Relaxed structures from a DFT study of Ru(tmm)(CO)3 adsorbed on Ru(0001) precovered with 3.8 NH per nm²

They can include metastable forms and reference structures, such as a clean host or a free molecule. Learned potentials proposed many of the starting structures, and made any amorphous part.

A slab (C7H12N6O3Ru101), relaxed in rev-vdW-DF2 with the first 50 atoms held:
129
Lattice="13.5531 0 0 -6.7765 11.7373 0 0 0 25" pbc="T T F"
Ru 0 1.565 6
Ru 2.711 1.565 6
Ru 5.421 1.565 6
Ru 8.132 1.565 6
Ru 10.842 1.565 6
Ru -1.355 3.912 6
Ru 1.355 3.912 6
Ru 4.066 3.912 6
Ru 6.777 3.912 6
Ru 9.487 3.912 6
Ru -2.711 6.26 6
Ru 0 6.26 6
Ru 2.711 6.26 6
Ru 5.421 6.26 6
Ru 8.132 6.26 6
Ru -4.066 8.607 6
Ru -1.355 8.607 6
Ru 1.355 8.607 6
Ru 4.066 8.607 6
Ru 6.776 8.607 6
Ru -5.421 10.955 6
Ru -2.711 10.955 6
Ru 0 10.955 6
Ru 2.711 10.955 6
Ru 5.421 10.955 6
Ru 1.355 0.782 8.138
Ru 4.066 0.782 8.138
Ru 6.777 0.782 8.138
Ru 9.487 0.782 8.138
Ru 12.198 0.782 8.138
Ru 0 3.13 8.138
Ru 2.711 3.13 8.138
Ru 5.421 3.13 8.138
Ru 8.132 3.13 8.138
Ru 10.843 3.13 8.138
Ru -1.355 5.477 8.138
Ru 1.355 5.477 8.138
Ru 4.066 5.477 8.138
Ru 6.777 5.477 8.138
Ru 9.487 5.477 8.138
Ru -2.711 7.825 8.138
Ru 0 7.825 8.138
Ru 2.711 7.825 8.138
Ru 5.421 7.825 8.138
Ru 8.132 7.825 8.138
Ru -4.066 10.172 8.138
Ru -1.355 10.172 8.138
Ru 1.355 10.172 8.138
Ru 4.066 10.172 8.138
Ru 6.777 10.172 8.138
Ru -0.002 1.576 10.243
Ru 2.712 1.551 10.212
Ru 5.43 1.581 10.242
Ru 8.126 1.563 10.239
Ru 4.06 8.59 10.25
Ru 10.831 1.578 10.299
Ru -1.347 3.908 10.251
Ru 1.373 3.874 10.296
Ru 4.044 3.886 10.285
Ru 6.793 3.911 10.287
Ru 9.487 3.904 10.261
Ru -2.711 6.269 10.298
Ru 0.008 6.259 10.29
Ru 2.721 6.278 10.294
Ru 5.418 6.263 10.282
Ru 8.131 6.278 10.265
Ru -4.064 8.632 10.268
Ru -1.353 8.588 10.294
Ru 1.371 8.595 10.259
Ru 6.778 8.599 10.302
Ru 2.717 10.95 10.288
Ru 5.412 10.941 10.264
Ru -5.392 10.957 10.29
Ru -2.733 10.956 10.281
Ru 0.011 10.961 10.27
Ru 12.15 0.757 12.31
Ru 5.437 3.167 12.324
Ru 4.099 5.423 12.332
Ru 1.389 5.453 12.324
Ru 6.756 5.516 12.337
Ru -1.313 10.186 12.339
Ru 6.748 10.185 12.34
Ru 9.546 0.719 12.417
Ru 1.28 0.842 12.35
Ru 4.163 0.82 12.351
Ru 6.778 0.773 12.354
Ru 0.014 3.115 12.372
Ru 9.456 5.479 12.376
Ru -1.33 5.574 12.419
Ru -2.649 7.77 12.419
Ru -0.057 7.785 12.412
Ru 5.495 7.779 12.407
Ru 8.094 7.771 12.413
Ru 1.341 10.177 12.364
Ru 4.082 10.27 12.403
Ru 2.724 3.108 12.484
Ru 8.119 3.139 12.478
Ru 10.874 3.143 12.48
Ru 2.714 7.795 12.488
Ru -4.06 10.27 12.598
N 8.123 1.467 13.638
N -4.058 8.521 13.637
N 1.268 8.623 13.646
N 4.168 8.655 13.607
N -1.239 3.975 13.651
N 9.471 3.982 13.686
C -2.471 11.247 13.972
C -5.672 11.296 13.973
C 2.741 3.978 14.466
O -1.549 10.586 14.494
O 6.947 10.647 14.486
Ru 2.723 0.63 14.644
H 4.209 8.719 14.631
H 8.132 1.433 14.664
H -1.248 4.019 14.677
H 9.496 4.002 14.712
H 1.844 4.599 14.659
H 3.64 4.599 14.653
H -4.057 8.447 14.662
H 1.224 8.674 14.67
H 4.9 2.43 15.314
C 2.748 2.787 15.349
H 0.596 2.432 15.371
C 1.554 2.132 15.806
C 3.952 2.125 15.768
C -4.057 11.278 16.185
H 1.51 1.796 16.844
H 4.023 1.78 16.801
O -4.061 10.548 17.079

A slab (C7H12N6O3Ru101), relaxed in rev-vdW-DF2 with the first 50 atoms held:
129
Lattice="13.5531 0 0 -6.7765 11.7373 0 0 0 25" pbc="T T F"
Ru 0 1.565 6
Ru 2.711 1.565 6
Ru 5.421 1.565 6
Ru 8.132 1.565 6
Ru 10.842 1.565 6
Ru -1.355 3.912 6
Ru 1.355 3.912 6
Ru 4.066 3.912 6
Ru 6.777 3.912 6
Ru 9.487 3.912 6
Ru -2.711 6.26 6
Ru 0 6.26 6
Ru 2.711 6.26 6
Ru 5.421 6.26 6
Ru 8.132 6.26 6
Ru -4.066 8.607 6
Ru -1.355 8.607 6
Ru 1.355 8.607 6
Ru 4.066 8.607 6
Ru 6.776 8.607 6
Ru -5.421 10.955 6
Ru -2.711 10.955 6
Ru 0 10.955 6
Ru 2.711 10.955 6
Ru 5.421 10.955 6
Ru 1.355 0.782 8.138
Ru 4.066 0.782 8.138
Ru 6.777 0.782 8.138
Ru 9.487 0.782 8.138
Ru 12.198 0.782 8.138
Ru 0 3.13 8.138
Ru 2.711 3.13 8.138
Ru 5.421 3.13 8.138
Ru 8.132 3.13 8.138
Ru 10.843 3.13 8.138
Ru -1.355 5.477 8.138
Ru 1.355 5.477 8.138
Ru 4.066 5.477 8.138
Ru 6.777 5.477 8.138
Ru 9.487 5.477 8.138
Ru -2.711 7.825 8.138
Ru 0 7.825 8.138
Ru 2.711 7.825 8.138
Ru 5.421 7.825 8.138
Ru 8.132 7.825 8.138
Ru -4.066 10.172 8.138
Ru -1.355 10.172 8.138
Ru 1.355 10.172 8.138
Ru 4.066 10.172 8.138
Ru 6.777 10.172 8.138
Ru 2.722 1.56 10.22
Ru 8.146 1.568 10.224
Ru 0.002 1.575 10.262
Ru 5.408 1.567 10.282
Ru 10.835 1.57 10.319
Ru -1.339 3.905 10.261
Ru 1.362 3.874 10.286
Ru 4.067 3.897 10.261
Ru 6.792 3.895 10.287
Ru 9.485 3.905 10.257
Ru -2.707 6.265 10.299
Ru 0 6.272 10.288
Ru 2.723 6.293 10.278
Ru 5.43 6.272 10.271
Ru 8.129 6.272 10.268
Ru -4.063 8.609 10.252
Ru -1.353 8.586 10.3
Ru 1.364 8.598 10.258
Ru 4.061 8.596 10.252
Ru 6.772 8.599 10.306
Ru -5.402 10.94 10.264
Ru 5.41 10.947 10.265
Ru -2.727 10.968 10.28
Ru -0.001 10.97 10.271
Ru 2.714 10.961 10.277
Ru 1.334 0.733 12.343
Ru 5.433 3.166 12.333
Ru 4.096 5.433 12.332
Ru 1.393 5.471 12.327
Ru 6.751 5.504 12.334
Ru -1.356 10.204 12.342
Ru 6.772 10.189 12.306
Ru 6.741 0.747 12.432
Ru 9.512 0.714 12.416
Ru 12.175 0.745 12.368
Ru 0.029 3.13 12.393
Ru 2.722 3.233 12.41
Ru 9.454 5.476 12.373
Ru -1.334 5.559 12.418
Ru -2.646 7.772 12.421
Ru -0.071 7.797 12.426
Ru 5.503 7.784 12.417
Ru 8.08 7.771 12.414
Ru -4.076 10.215 12.402
Ru 1.335 10.166 12.361
Ru 4.086 10.266 12.404
Ru 4.066 0.75 12.476
Ru 8.108 3.134 12.486
Ru 10.86 3.14 12.467
Ru 2.713 7.827 12.468
N -1.269 3.962 13.648
N -4.065 8.6 13.589
N 4.17 8.663 13.609
N 8.127 1.479 13.658
N 9.468 3.979 13.682
N 1.27 8.628 13.651
C 5.449 0.218 13.942
C 2.785 4.584 14.148
C 0.462 1.07 14.193
H 1.889 5.265 14.324
H 3.695 5.265 14.295
O 12.901 0.851 14.636
Ru 2.329 1.618 14.556
H -4.061 8.628 14.616
H 4.191 8.729 14.633
H 8.122 1.449 14.684
H -1.301 3.963 14.676
H 9.496 3.99 14.708
H 1.241 8.691 14.675
H 4.888 3.006 15.005
O 5.539 0.01 15.115
C 2.81 3.599 15.28
C 3.968 2.833 15.574
H 0.674 3.663 15.682
C 2.561 0.248 15.81
C 1.615 3.179 15.949
O -4.104 11.082 16.532
H 4.105 2.422 16.574
H 1.682 2.822 16.977

A slab (C7H12N6O3Ru101), relaxed in rev-vdW-DF2 with the first 50 atoms held:
129
Lattice="13.5531 0 0 -6.7765 11.7373 0 0 0 25" pbc="T T F"
Ru 0 1.565 6
Ru 2.711 1.565 6
Ru 5.421 1.565 6
Ru 8.132 1.565 6
Ru 10.842 1.565 6
Ru -1.355 3.912 6
Ru 1.355 3.912 6
Ru 4.066 3.912 6
Ru 6.777 3.912 6
Ru 9.487 3.912 6
Ru -2.711 6.26 6
Ru 0 6.26 6
Ru 2.711 6.26 6
Ru 5.421 6.26 6
Ru 8.132 6.26 6
Ru -4.066 8.607 6
Ru -1.355 8.607 6
Ru 1.355 8.607 6
Ru 4.066 8.607 6
Ru 6.776 8.607 6
Ru -5.421 10.955 6
Ru -2.711 10.955 6
Ru 0 10.955 6
Ru 2.711 10.955 6
Ru 5.421 10.955 6
Ru 1.355 0.782 8.138
Ru 4.066 0.782 8.138
Ru 6.777 0.782 8.138
Ru 9.487 0.782 8.138
Ru 12.198 0.782 8.138
Ru 0 3.13 8.138
Ru 2.711 3.13 8.138
Ru 5.421 3.13 8.138
Ru 8.132 3.13 8.138
Ru 10.843 3.13 8.138
Ru -1.355 5.477 8.138
Ru 1.355 5.477 8.138
Ru 4.066 5.477 8.138
Ru 6.777 5.477 8.138
Ru 9.487 5.477 8.138
Ru -2.711 7.825 8.138
Ru 0 7.825 8.138
Ru 2.711 7.825 8.138
Ru 5.421 7.825 8.138
Ru 8.132 7.825 8.138
Ru -4.066 10.172 8.138
Ru -1.355 10.172 8.138
Ru 1.355 10.172 8.138
Ru 4.066 10.172 8.138
Ru 6.777 10.172 8.138
Ru 2.71 1.553 10.206
Ru 6.773 3.913 10.247
Ru 4.064 8.613 10.248
Ru 0.001 1.587 10.251
Ru 5.424 1.589 10.252
Ru 8.149 1.57 10.293
Ru 10.834 1.562 10.277
Ru -1.338 3.923 10.256
Ru 1.376 3.882 10.283
Ru 4.056 3.871 10.298
Ru 9.487 3.904 10.289
Ru -2.698 6.27 10.268
Ru -0.007 6.252 10.291
Ru 2.717 6.265 10.27
Ru 5.426 6.262 10.307
Ru 8.123 6.26 10.29
Ru -4.054 8.635 10.28
Ru -1.364 8.592 10.293
Ru 1.371 8.607 10.276
Ru 6.774 8.596 10.284
Ru 0.011 10.941 10.262
Ru 2.717 10.941 10.257
Ru 5.395 10.932 10.281
Ru -5.392 10.958 10.289
Ru -2.724 10.951 10.281
Ru 6.779 0.777 12.291
Ru 12.201 0.765 12.296
Ru 4.047 5.446 12.32
Ru 1.366 5.494 12.321
Ru 0.062 7.834 12.339
Ru 6.729 10.183 12.336
Ru 1.277 0.836 12.356
Ru 4.16 0.826 12.359
Ru 9.485 0.873 12.419
Ru 0.015 3.105 12.376
Ru 5.416 3.113 12.39
Ru 8.211 3.107 12.415
Ru 10.781 3.066 12.41
Ru 9.486 5.476 12.37
Ru 6.798 5.564 12.418
Ru 2.642 7.746 12.417
Ru 5.488 7.77 12.413
Ru 8.055 7.794 12.411
Ru -1.286 10.15 12.358
Ru 1.294 10.154 12.384
Ru 2.716 3.102 12.493
Ru -1.329 5.496 12.486
Ru -2.699 7.84 12.49
Ru 4.068 10.184 12.46
Ru -4.068 10.278 12.588
N -1.343 3.811 13.632
N 6.796 3.928 13.601
N 4.075 8.508 13.607
N 2.624 11.016 13.616
N -2.735 6.24 13.683
N -4.15 8.605 13.667
C -5.645 11.262 13.951
C -2.387 11.365 14.005
C 2.719 3.943 14.496
O 6.978 10.603 14.469
O -1.47 10.69 14.506
H 6.83 3.947 14.627
H 4.052 8.491 14.634
H 2.576 11.002 14.641
Ru 2.728 0.617 14.653
H -1.385 3.799 14.657
H 1.824 4.566 14.674
H 3.618 4.561 14.683
H -2.77 6.234 14.71
H -4.188 8.548 14.693
H 0.563 2.397 15.358
H 4.863 2.4 15.387
C 2.713 2.759 15.385
C 1.513 2.098 15.811
C 3.908 2.098 15.828
C -4.063 11.223 16.161
H 1.45 1.739 16.84
H 3.961 1.748 16.86
O -4.068 10.453 17.022

A slab (C7H12N6O3Ru101), relaxed in rev-vdW-DF2 with the first 50 atoms held:
129
Lattice="13.5531 0 0 -6.7765 11.7373 0 0 0 25" pbc="T T F"
Ru 0 1.565 6
Ru 2.711 1.565 6
Ru 5.421 1.565 6
Ru 8.132 1.565 6
Ru 10.842 1.565 6
Ru -1.355 3.912 6
Ru 1.355 3.912 6
Ru 4.066 3.912 6
Ru 6.777 3.912 6
Ru 9.487 3.912 6
Ru -2.711 6.26 6
Ru 0 6.26 6
Ru 2.711 6.26 6
Ru 5.421 6.26 6
Ru 8.132 6.26 6
Ru -4.066 8.607 6
Ru -1.355 8.607 6
Ru 1.355 8.607 6
Ru 4.066 8.607 6
Ru 6.776 8.607 6
Ru -5.421 10.955 6
Ru -2.711 10.955 6
Ru 0 10.955 6
Ru 2.711 10.955 6
Ru 5.421 10.955 6
Ru 1.355 0.782 8.138
Ru 4.066 0.782 8.138
Ru 6.777 0.782 8.138
Ru 9.487 0.782 8.138
Ru 12.198 0.782 8.138
Ru 0 3.13 8.138
Ru 2.711 3.13 8.138
Ru 5.421 3.13 8.138
Ru 8.132 3.13 8.138
Ru 10.843 3.13 8.138
Ru -1.355 5.477 8.138
Ru 1.355 5.477 8.138
Ru 4.066 5.477 8.138
Ru 6.777 5.477 8.138
Ru 9.487 5.477 8.138
Ru -2.711 7.825 8.138
Ru 0 7.825 8.138
Ru 2.711 7.825 8.138
Ru 5.421 7.825 8.138
Ru 8.132 7.825 8.138
Ru -4.066 10.172 8.138
Ru -1.355 10.172 8.138
Ru 1.355 10.172 8.138
Ru 4.066 10.172 8.138
Ru 6.777 10.172 8.138
Ru 2.721 1.565 10.23
Ru 1.344 3.893 10.246
Ru -2.72 10.94 10.238
Ru 2.719 10.947 10.25
Ru 0.03 1.576 10.287
Ru 5.415 1.589 10.275
Ru 8.139 1.565 10.299
Ru 10.844 1.559 10.283
Ru -1.332 3.915 10.259
Ru 4.07 3.885 10.288
Ru 6.762 3.911 10.258
Ru 9.485 3.905 10.282
Ru -2.699 6.263 10.268
Ru -0.019 6.266 10.286
Ru 2.712 6.281 10.257
Ru 5.436 6.266 10.302
Ru 8.118 6.257 10.295
Ru -4.057 8.614 10.264
Ru -1.357 8.594 10.283
Ru 1.369 8.617 10.283
Ru 4.062 8.615 10.256
Ru 6.775 8.604 10.291
Ru 0.016 10.949 10.27
Ru 5.409 10.947 10.284
Ru -5.401 10.969 10.284
Ru 4.063 0.712 12.318
Ru 6.769 0.756 12.344
Ru 12.212 0.754 12.321
Ru 1.365 5.511 12.321
Ru 4.043 5.465 12.326
Ru 0.036 7.858 12.343
Ru -1.316 10.153 12.313
Ru 6.753 10.195 12.327
Ru 9.493 0.86 12.403
Ru 0.017 3.119 12.384
Ru 8.226 3.108 12.398
Ru 10.773 3.062 12.404
Ru 2.668 3.254 12.397
Ru 6.792 5.546 12.428
Ru 9.485 5.479 12.371
Ru 2.65 7.792 12.394
Ru 5.49 7.788 12.419
Ru 8.038 7.794 12.419
Ru 1.261 10.14 12.407
Ru -4.052 10.194 12.382
Ru 5.378 3.09 12.518
Ru -1.335 5.483 12.487
Ru -2.693 7.847 12.49
Ru 4.094 10.187 12.476
Ru 1.363 0.781 12.554
N -1.363 3.8 13.635
N 6.859 3.93 13.614
N 4.074 8.517 13.622
N -4.159 8.669 13.637
N 2.626 11.013 13.604
N -2.739 6.248 13.681
C 5.284 1.498 13.955
C 2.69 4.644 14.134
C 0.72 0.277 14.25
H 1.769 5.303 14.301
H 3.574 5.366 14.262
O 6.305 1 14.486
Ru 3.343 1.785 14.543
H 6.956 3.884 14.635
H 4.048 8.513 14.649
H 2.565 11.026 14.63
H -1.416 3.776 14.66
H -2.78 6.234 14.707
H -4.186 8.709 14.663
H 0.762 2.941 15.187
C 2.789 3.711 15.303
O -6.472 11.696 15.299
H 4.941 3.919 15.552
C 1.719 2.878 15.709
C 3.412 0.411 15.809
C 4.058 3.371 15.884
O -3.317 11.249 16.544
H 1.698 2.484 16.725
H 4.084 3.024 16.918

A slab (C7H12N6O3Ru101), relaxed in rev-vdW-DF2 with the first 50 atoms held:
129
Lattice="13.5531 0 0 -6.7765 11.7373 0 0 0 27.5" pbc="T T F"
Ru 0 1.565 6
Ru 2.711 1.565 6
Ru 5.421 1.565 6
Ru 8.132 1.565 6
Ru 10.842 1.565 6
Ru -1.355 3.912 6
Ru 1.355 3.912 6
Ru 4.066 3.912 6
Ru 6.777 3.912 6
Ru 9.487 3.912 6
Ru -2.711 6.26 6
Ru 0 6.26 6
Ru 2.711 6.26 6
Ru 5.421 6.26 6
Ru 8.132 6.26 6
Ru -4.066 8.607 6
Ru -1.355 8.607 6
Ru 1.355 8.607 6
Ru 4.066 8.607 6
Ru 6.776 8.607 6
Ru -5.421 10.955 6
Ru -2.711 10.955 6
Ru 0 10.955 6
Ru 2.711 10.955 6
Ru 5.421 10.955 6
Ru 1.355 0.782 8.138
Ru 4.066 0.782 8.138
Ru 6.777 0.782 8.138
Ru 9.487 0.782 8.138
Ru 12.198 0.782 8.138
Ru 0 3.13 8.138
Ru 2.711 3.13 8.138
Ru 5.421 3.13 8.138
Ru 8.132 3.13 8.138
Ru 10.843 3.13 8.138
Ru -1.355 5.477 8.138
Ru 1.355 5.477 8.138
Ru 4.066 5.477 8.138
Ru 6.777 5.477 8.138
Ru 9.487 5.477 8.138
Ru -2.711 7.825 8.138
Ru 0 7.825 8.138
Ru 2.711 7.825 8.138
Ru 5.421 7.825 8.138
Ru 8.132 7.825 8.138
Ru -4.066 10.172 8.138
Ru -1.355 10.172 8.138
Ru 1.355 10.172 8.138
Ru 4.066 10.172 8.138
Ru 6.777 10.172 8.138
Ru 2.713 1.563 10.246
Ru -0.001 6.262 10.246
Ru -0.001 10.954 10.226
Ru 5.423 10.958 10.23
Ru -0.001 1.541 10.293
Ru 5.425 1.543 10.293
Ru 8.119 1.554 10.28
Ru 10.862 1.561 10.284
Ru -1.36 3.928 10.271
Ru 1.368 3.921 10.294
Ru 4.057 3.916 10.283
Ru 6.786 3.937 10.282
Ru 9.494 3.918 10.271
Ru -2.71 6.245 10.298
Ru 2.711 6.242 10.296
Ru 8.129 6.244 10.25
Ru 5.432 6.25 10.26
Ru -4.075 8.6 10.263
Ru -1.335 8.621 10.292
Ru 1.343 8.621 10.29
Ru 4.077 8.625 10.283
Ru 6.78 8.611 10.301
Ru 2.711 10.948 10.303
Ru -5.435 10.952 10.28
Ru -2.691 10.96 10.289
Ru 9.492 0.833 12.324
Ru -0.05 3.094 12.327
Ru 5.486 3.114 12.329
Ru 8.124 3.076 12.336
Ru 10.852 3.132 12.348
Ru -2.698 7.886 12.326
Ru 2.714 7.891 12.33
Ru -4.062 10.112 12.332
Ru 1.356 0.777 12.391
Ru 4.074 0.784 12.391
Ru 6.772 0.884 12.423
Ru 12.208 0.869 12.425
Ru 2.711 3.209 12.417
Ru -1.425 5.432 12.416
Ru 1.429 5.432 12.422
Ru 3.993 5.436 12.421
Ru 9.562 5.439 12.414
Ru 0.002 7.826 12.393
Ru 5.394 7.831 12.383
Ru 8.161 7.923 12.416
Ru -1.424 10.14 12.419
Ru 1.431 10.125 12.423
Ru 3.994 10.122 12.423
Ru 6.843 10.141 12.416
Ru 6.777 5.446 12.48
N 2.712 1.603 13.621
N 0.002 6.218 13.594
N 5.331 6.264 13.646
N 8.227 6.301 13.611
N 0.008 10.972 13.567
N 5.411 10.962 13.578
H 2.718 1.608 14.647
H -0.01 6.189 14.622
H 8.242 6.357 14.636
H 0 10.98 14.593
H 5.41 10.961 14.604
H 5.305 6.292 14.671
H 10.875 3.092 15.893
H -0.855 2.85 16.09
C -1.726 3.487 16.255
C -1.545 4.906 16.316
H 9.87 5.304 16.328
C -2.711 5.66 16.674
H 0.583 4.75 16.787
H -2.62 6.736 16.832
C -0.321 5.345 16.929
H -0.172 6.41 17.116
Ru -1.824 4.403 18.326
C 10.098 3.565 18.884
O 9.098 3.07 19.171
C -0.638 3.168 19.192
O 0.093 2.417 19.671
C -1.788 5.753 19.691
O -1.76 6.594 20.478
